Relaxed structures: amorphous As40Te34Se26

A learned potential made each cell by melting and quenching, and DFT then relaxed it at 0 K.

A cell of the glass, with its volume free (40 As, 26 Se and 34 Te atoms), relaxed in r2SCAN+rVV10:
100
Lattice="14.5435 0 0 0 14.5435 0 0 0 14.5435" pbc="T T T"
Se 7.18 3.857 0.017
Se 0.199 8.582 0.205
Te 10.128 6.703 0.503
Se 2.754 11.679 0.835
As 2.234 3.654 0.962
Se 5.987 13.743 1.043
As 12.332 10.5 1.108
As 13.257 2.685 1.621
As 6.444 11.437 1.65
Se 10.055 10.783 1.883
As 8.619 5.097 1.984
Te 6.756 6.952 1.981
As 13.173 8.308 2.047
Se 3.951 8.783 2.085
As 9.779 2.406 2.352
Te 1.095 1.849 2.459
Te 5.735 2.511 2.5
Se 2.407 5.535 2.476
As 4.146 11.121 2.701
Te 11.4 0.243 2.828
Te 13.72 12.085 2.758
Se 12.737 4.562 3.026
As 8.109 13.922 3.375
As 10.093 9.025 3.5
Te 0.265 9.599 3.718
As 7.91 1.823 3.867
Te 7.481 8.985 4.141
Te 4.258 0.785 4.176
As 10.993 3.55 4.336
As 1.342 4.614 4.448
As 4.94 5.184 4.351
Te 9.584 5.666 4.577
Se 10.04 13.902 4.823
Te 6.16 13.37 5.102
Se 4.279 7.429 5.269
Se 11.005 10.219 5.409
Te 1.139 7.134 5.497
Te 0.748 13.517 5.49
Se 3.307 3.963 5.689
Se 13.073 6.769 5.767
Se 7.834 10.974 6.04
Te 2.327 11.348 6.039
As 6.68 5.264 6.215
Se 0.443 2.338 6.826
As 5.719 10.13 6.828
As 8.977 2.234 7.033
As 12.68 1.636 7.093
As 11.982 4.019 7.11
As 10.437 8.534 7.057
Se 3.773 0.775 7.443
Te 6.502 2.958 7.445
As 4.945 6.581 7.462
As 12.858 8.261 7.632
As 1.473 0.278 7.678
Se 6.613 8.275 8.115
As 1.164 10.668 8.323
Te 8.782 14.49 8.354
As 13.841 4.848 8.573
Se 9.076 5.706 8.613
Se 5.469 11.72 8.636
As 10.202 3.605 8.777
Te 2.82 8.705 8.769
Te 9.801 10.169 9.032
Te 12.14 11.552 9.2
Se 12.564 1.155 9.445
Se 12.651 6.715 9.549
As 2.36 12.537 9.583
Te 4.263 1.016 10.118
As 4.778 9.943 10.118
Te 2.471 4.683 10.411
As 1.855 2.06 10.477
Te 5.848 4.79 10.514
As 9.547 1.051 10.612
Te 13.347 3.282 10.699
Se 0.345 13.321 10.773
As 8.447 5.289 10.938
Se 0.296 9.622 11.474
Se 3.38 11.402 11.458
Se 7.408 1.211 11.747
As 5.296 7.082 11.706
As 12.908 11.04 11.724
As 7.019 13.35 11.847
As 10.583 13.597 11.781
Te 7.829 7.665 11.876
Te 11.36 8.982 12.416
As 13.718 7.797 12.638
Te 2.027 6.118 12.734
As 1.785 1.608 12.937
As 1.384 13.667 12.905
Te 11.922 0.896 13.175
Te 4.384 1.495 13.322
Se 8.853 12.893 13.329
Te 11.478 5.032 13.417
As 5.011 13.292 13.451
Te 5.978 10.358 13.839
Te 4.498 6.258 14.131
Te 8.755 1.906 14.314
Te 14.258 4.385 14.393
As 3.437 9.554 14.402
Te 13.752 13.731 14.4

A cell of the glass, with its volume free (40 As, 26 Se and 34 Te atoms), relaxed in r2SCAN+rVV10:
100
Lattice="14.6239 0 0 0 14.6239 0 0 0 14.6239" pbc="T T T"
As 11.45 4.787 0.077
As 4.558 6.947 0.07
Se 6.955 6.74 0.229
Te 4.982 3.125 0.305
Te 13.546 6.267 0.51
Te 11.452 0.057 0.553
Te 2.656 9.901 0.614
Se 4.239 13.59 0.991
As 2.53 3.267 1.2
Te 10.673 9.415 1.516
As 2.036 14.491 1.599
Te 12.457 2.19 1.998
Te 4.953 9.576 2.113
As 8.498 4.234 2.367
As 14.568 8.997 2.398
Se 7.604 11.966 2.376
Te 0.761 11.533 2.475
Se 7.498 1.017 2.558
As 3.034 1.666 3.042
Te 10.48 5.777 3.141
As 8.866 13.823 3.282
Te 6.377 5.379 3.383
Se 1.789 7.734 3.434
As 9.247 10.602 3.449
As 7.773 8.612 3.75
Te 13.222 12.694 3.924
As 10.893 1.484 3.982
Se 0.854 1.934 4.032
As 8.602 2.535 4.139
As 12.766 8.944 4.089
As 3.21 9.585 4.224
Se 13.906 5.176 4.884
Te 9.433 7.251 5.232
Se 3.248 4.378 5.31
Se 4.496 12.554 5.333
As 2.488 13.835 5.331
As 14.125 7.486 5.585
Se 4.62 8.165 5.609
Se 8.168 13.956 5.616
As 6.552 9.671 5.68
As 13.09 10.811 5.72
Se 12.069 2.255 5.901
Se 6.793 5.175 5.887
As 1.591 2.805 6.158
As 10.349 13.16 6.158
As 11.993 4.674 6.276
As 5.134 3.505 6.537
Te 0.978 10.322 6.5
Se 9.747 10.817 6.611
Se 3.053 0.978 6.909
Te 13.883 13.897 7.184
Se 12.447 7.746 7.323
As 1.58 12.739 7.349
Te 7.618 8.595 7.835
Te 5.159 11.948 7.791
Se 1.387 6.811 8.117
Te 9.235 3.024 8.479
Se 10.416 13.626 8.525
Te 13.087 4.227 8.644
Te 3.812 9.662 8.647
Se 4.914 4.648 8.69
Te 6.262 0.688 8.918
As 10.252 11.23 8.928
As 13.79 6.769 9.087
As 2.743 3.835 9.341
Te 14.223 0.856 9.444
Te 8.783 5.464 9.581
Te 7.828 10.856 10.01
As 8.556 1.097 10.159
As 2.393 6.158 10.259
Te 14.463 9.784 10.302
As 5.289 13.471 10.535
Se 10.871 8.194 10.607
Te 2.315 10.935 10.65
Te 2.842 14.498 10.788
As 10.914 5.784 11.139
Te 6.197 7.421 11.157
Te 3.225 2.52 11.57
As 8.861 12.925 11.624
Te 13.065 14.339 11.62
Se 0.54 5.726 11.77
As 7.221 2.132 11.982
As 11.844 11.192 12.17
Te 14.352 8.131 12.716
As 4.318 8.445 12.668
As 6.91 5.466 12.785
As 11.502 8.774 12.839
Te 6.782 14.149 12.76
Te 12.559 3.201 12.914
Te 0.532 12.99 12.942
As 10.69 1.342 12.976
As 4.498 4.975 13.117
Te 5.64 10.721 13.144
Se 9.956 6.202 13.319
As 9.955 12.036 13.622
Se 8.778 2.631 13.723
As 3.46 12.062 13.914
Se 13.432 11.301 14
Se 9.078 9.807 14.131
Se 1.397 1.5 14.582

A cell of the glass, with its volume free (40 As, 26 Se and 34 Te atoms), relaxed in r2SCAN+rVV10:
100
Lattice="14.6928 0 0 0 14.6928 0 0 0 14.6928" pbc="T T T"
Te 11.536 0.323 0.057
As 7.443 12.131 0.136
Te 8.277 0.73 0.168
Te 6.04 9.832 0.228
Se 4.92 2.887 0.594
Se 1.233 9.327 0.593
Te 8.704 7.929 0.839
As 9.75 3.969 0.907
Te 10.922 6.296 1.215
As 2.93 1.84 1.317
As 0.606 11.44 1.571
Te 11.211 12.65 1.713
Se 1.86 3.89 1.793
As 6.235 5.78 2.194
Se 7.884 4.015 2.442
Te 2.878 12.458 2.54
Se 0.134 0.689 2.608
Te 3.767 8.304 2.686
As 6.112 9.546 2.878
Se 14.116 6.993 3.131
As 12.857 9.114 3.129
As 7.618 7.544 3.193
Se 10.62 1.471 3.274
As 0.256 2.975 3.407
As 8.121 14.264 3.522
Se 14.607 10.673 3.724
Te 9.775 10.903 3.683
Se 6.052 12.996 3.673
Te 3.605 1.228 4.036
As 4.988 4.695 4.103
As 11.529 14.096 4.12
As 1.612 14.16 4.129
As 12.485 5.553 4.187
Te 3.641 6.796 4.963
Se 7.397 1.292 5.052
As 9.414 2.663 5.059
As 2.047 3.026 5.201
As 9.553 13.037 5.156
Se 10.991 7.112 5.274
As 12.33 9.06 5.552
As 3.186 10.765 5.929
Te 13.05 2.229 5.955
Se 5.503 9.976 5.971
As 6.275 12.287 5.974
Te 0.057 8.133 6.215
Te 6.474 4.323 6.269
Te 13.846 4.9 6.42
Te 7.469 6.914 6.643
Te 14.641 12.05 6.922
As 4.045 12.974 6.864
As 10.674 1.628 6.977
Te 1.249 1.498 7.273
Te 9.561 9.281 8
Se 2.796 9.605 7.993
As 0.37 9.797 8.256
Te 3.785 1.185 8.392
Te 2.262 4.834 8.44
Te 10.816 3.763 8.476
Te 11.549 12.992 8.569
Te 8.259 0.589 8.863
Te 8.204 11.441 8.942
Se 4.943 12.284 8.974
As 14.069 13.611 9.013
As 8.245 7.272 9.128
Te 8.217 3.342 9.368
As 4.227 3.525 9.501
As 2.922 6.949 9.836
Te 12.376 7.376 10.055
As 2.778 12.027 10.102
As 5.251 6.265 10.163
Te 6.316 8.617 10.398
Te 10.469 14.66 10.518
Se 14.523 12.129 10.821
Se 13.991 4.161 11.012
As 11.841 9.628 11.431
As 9.309 11.574 11.436
Se 10.802 5.935 11.495
As 1.095 8.872 11.47
Te 3.42 14.004 11.743
Se 3.494 3.607 11.844
Te 3.395 10.079 11.791
Se 9.523 9.165 11.905
Se 6.476 1.896 12.034
As 1.791 6.53 12.035
Te 6.896 12.234 12.228
As 13.068 2.416 12.445
As 5.139 5.301 12.489
As 12.998 5.714 12.601
Te 12.736 13.268 12.649
Te 0.804 1.543 12.738
As 8.813 2.043 12.65
As 0.095 10.139 13.328
Se 8.841 4.371 13.406
Se 3.645 6.848 13.544
Se 12.636 9.058 13.631
Se 2.245 13.079 13.768
As 5.705 0.908 14.076
As 0.092 14.177 14.111
Se 12.804 3.931 14.294
Se 9.712 11.456 14.5

A cell of the glass, with its volume free (40 As, 26 Se and 34 Te atoms), relaxed in r2SCAN+rVV10:
100
Lattice="14.6532 0 0 0 14.6532 0 0 0 14.6532" pbc="T T T"
Te 4.099 13.958 0.057
As 9.183 1.39 0.435
Te 0.476 5.436 0.51
Te 4.254 5.876 0.622
Se 2.797 2.375 0.697
Se 7.32 14.548 0.763
Te 9.01 11.177 0.95
As 0.555 12.139 0.918
As 9.235 7.222 1.369
As 10.699 9.231 1.435
Se 3.58 10.455 1.775
Te 10.898 0.073 1.959
Te 11.368 5.858 1.952
Te 8.63 3.356 2.242
Te 14.403 9.927 2.173
Te 14.621 1.352 2.489
Te 5.861 3.545 2.57
Te 5.927 8.567 2.761
As 3.949 12.356 3.229
As 7.113 14.634 3.159
As 4.963 1.2 3.322
As 11.244 2.077 3.634
Se 12.645 11.168 3.554
Se 2.66 3.804 3.735
Te 8.074 6.977 3.712
Se 6.326 12.411 3.656
Te 12.491 7.396 4.048
As 1.793 1.597 4.384
As 13.124 0.625 4.524
Se 2.634 7.171 4.459
Te 13.77 5.135 4.969
As 4.664 8.35 5.07
Te 3.166 10.658 5.138
Se 9.639 13.571 5.216
As 9.482 1.422 5.268
Te 0.893 13.022 5.369
Se 5.215 1.375 5.741
Se 10.023 4.27 5.822
As 2.598 5.118 5.762
As 13.511 11.43 5.804
As 14.57 2.124 5.935
As 6.598 3.335 5.875
Se 14.529 9.232 6.021
As 9.977 7.198 6.227
Te 10.321 9.826 6.664
As 12.082 4.426 6.94
Se 6.657 10.496 6.921
As 11.299 13.701 6.904
Te 4.98 5.173 6.973
Se 10.921 1.424 7.202
Te 3.946 12.992 7.489
Te 0.776 0.355 7.667
Se 11.823 6.733 7.841
Se 8.07 7.13 7.773
Te 7.414 2.707 8.329
As 3.34 9.344 8.3
As 8.344 9.491 8.328
Te 0.971 6.668 8.398
As 14.442 9.096 8.456
As 5.168 11.036 8.709
Te 9.943 12.486 8.818
As 4.859 2.436 8.956
Se 1.496 10.684 9.061
Te 1.194 2.912 9.246
As 12.219 11.168 9.233
As 7.151 13.669 9.799
Te 4.619 14.49 9.839
Te 10.273 5.66 9.967
Te 11.785 2.006 10.357
Se 3.964 8.328 10.376
Se 11.356 9.346 10.542
As 12.551 4.528 10.704
As 2.228 6.632 10.698
Se 13.33 12.616 10.834
As 8.213 1.015 10.896
Te 6.089 5.426 11.157
As 4.857 3.09 11.4
As 0.664 2.692 11.78
Te 0.15 7.787 11.815
Te 7.506 10.162 11.839
Se 2.149 0.813 11.994
As 7.071 12.731 12.116
As 13.344 1.194 12.215
Te 9.421 4.094 12.386
Se 6.429 1.629 12.482
Te 9.438 13.915 12.476
As 10.846 10.518 12.61
As 13.249 11.129 12.734
As 11.854 4.9 13.073
Te 7.182 5.4 13.638
Se 1.565 11.195 13.562
Se 3.372 7.744 13.789
As 2.509 4.295 13.912
Se 11.41 8.523 13.867
As 3.871 11.392 14.184
As 1.729 0.395 14.322
Te 12.524 2.67 14.254
As 0.983 7.868 14.336
Se 7.146 9.926 14.396
Se 13.129 12.767 14.5

A cell of the glass, with its volume free (40 As, 26 Se and 34 Te atoms), relaxed in r2SCAN+rVV10:
100
Lattice="14.5656 0 0 0 14.5656 0 0 0 14.5656" pbc="T T T"
Te 10.429 1.417 0.025
As 5.028 10.524 0.1
Se 11.305 12.045 0.433
Se 12.699 7.845 0.618
Se 7.358 9.991 0.562
Te 1.129 11.129 0.564
As 2.013 4.87 0.876
Se 3.833 14.182 0.885
As 1.776 0.86 1.241
Te 10.288 8.476 1.295
As 11.99 14.304 1.31
As 3.241 6.899 1.699
Te 7.373 1.397 1.967
As 9.358 4.473 2.183
Se 4.716 9.696 2.353
As 13.068 4.948 2.464
As 10.165 11.427 2.543
As 5.67 4.566 2.694
Te 1.031 7.909 2.778
Se 2.731 2.359 2.885
Te 0.596 13.684 2.907
Te 6.934 13.384 2.958
Se 13.467 2.613 3.237
As 7.649 5.99 3.151
As 4.335 13.749 3.223
As 3.287 11.418 3.264
As 9.135 2.471 3.642
Se 11.019 5.451 3.631
Te 11.898 9.824 3.628
Te 10.722 13.831 3.567
Se 4.14 6.065 3.776
Se 14.424 6.075 4.142
As 5.683 2.737 4.405
As 0.948 2.946 4.464
Te 7.337 9.781 4.711
Te 14.544 10.873 5.222
Te 0.926 0.386 5.402
Se 7.987 5.6 5.459
Se 3.846 10.586 5.452
As 7.753 3.218 5.616
As 6.583 11.85 6.137
Se 12.197 0.665 6.258
Te 3.895 3.39 6.27
As 9.473 9.637 6.375
As 12.259 4.56 6.62
Te 3.421 0.734 6.718
As 12.74 12.004 6.83
Te 9.187 12.232 6.789
As 12.989 8.272 7.014
Te 2.059 11.848 6.991
Te 1.779 6.934 7.177
Se 14.234 3.464 7.399
As 10.384 1.222 7.701
As 7.696 8.519 7.814
Se 10.397 3.663 7.86
As 13.917 0.982 8.026
Se 5.034 6.482 8.06
Se 11.808 6.479 8.116
Se 11.833 10.045 8.173
As 0.399 8.757 8.446
Te 6.014 10.522 8.402
Se 14.195 12.816 8.501
As 6.936 5.143 8.607
Te 6.797 14.354 8.805
Te 2.792 5.614 9.363
As 11.922 0.598 9.55
Se 5.789 3.241 9.554
As 8.057 12.224 9.781
Se 8.724 8.052 9.977
As 7.773 1.967 10.095
Te 14.299 5.107 10.175
Te 3.586 13.122 10.164
As 7.197 6.314 10.749
As 0.089 7.641 10.666
Se 11.569 2.519 10.907
Te 0.646 0.937 11.048
Te 12.145 8.424 11.166
Te 3.399 1.061 11.35
Te 10.295 13.118 11.354
Se 8.748 4.588 11.563
Se 2.247 10.172 11.601
Te 13.178 10.93 12.111
Te 6.594 11.935 12.057
As 0.973 4.013 12.313
Te 6.955 1.289 12.504
As 2.854 12.302 12.563
As 12.43 1.314 12.819
As 5.211 4.931 12.787
As 8.52 10.391 13.024
Te 4.323 8.5 13.085
As 11.96 6.593 13.244
As 0.516 9.48 13.231
Te 0.467 13.387 13.181
As 7.341 3.768 13.397
Se 1.263 6.132 13.498
As 9.05 12.689 13.643
Se 9.663 6.899 13.742
Te 13.577 3.357 13.927
Te 3.834 3.278 14.315
Te 6.067 6.739 14.493
